Relaxed surfaces of Mg2SiO4 (Fd-3m)

Miller indices refer to the conventional cell with roughly a = 8.1 Å. A slab's termination, or an adsorbate's site, needn't be the most stable one. Unless it was free, the lattice is the bulk crystal's, which may come from another functional.

A (110) slab (16 Mg, 32 O and 8 Si atoms), relaxed in r2SCAN:
56
Lattice="5.7001 0 0 0 8.0611 0 0 0 25.8532" pbc="T T F"
Mg 3.829 2.468 7.144
O 2.166 3.288 7.23
O 5.231 3.764 7.669
O 4.014 0.838 8.017
Si 1.06 3.139 8.352
O 3.167 5.687 8.566
O 0.622 1.648 8.678
Si 4.556 4.889 8.743
O 0.06 5.977 8.669
Mg 0.026 7.903 8.709
Mg 3.072 7.581 8.892
O 1.407 3.832 9.837
Mg 4.519 1.685 9.937
O 4.377 3.771 9.999
Mg 1.536 5.78 9.978
O 1.58 7.788 10.119
O 4.449 7.715 10.297
O 2.926 1.693 11.348
Si 1.566 0.728 11.444
Mg 2.943 3.734 11.393
O 0.209 1.688 11.454
Mg 0.105 3.75 11.472
O 0.068 5.777 11.54
O 3.045 5.788 11.484
Si 4.416 6.726 11.587
O 1.556 7.836 12.809
Mg 4.411 1.714 12.869
O 1.557 3.672 12.867
Mg 1.561 5.745 12.926
O 4.407 7.703 12.927
O 4.406 3.805 12.985
Si 1.566 2.696 14.207
O 2.918 1.746 14.254
O 0.195 1.758 14.31
O 3.059 5.719 14.34
Mg 2.955 7.78 14.322
Si 4.416 4.758 14.351
O 0.076 5.723 14.447
Mg 0.093 7.765 14.401
O 1.599 3.685 15.498
O 4.43 3.758 15.676
Mg 4.386 1.75 15.816
O 1.527 7.802 15.796
Mg 1.669 5.716 15.858
O 4.257 7.862 15.957
Mg 0.222 3.55 16.903
Si 1.706 0.858 17.051
O 2.91 1.946 17.126
Mg 2.876 3.872 17.086
O 3.472 5.679 17.117
O 0.317 1.656 17.229
Si 3.91 7.17 17.443
O 1.164 4.868 17.778
O 2.381 7.794 18.126
O 5.016 7.318 18.565
Mg 0.979 6.499 18.65
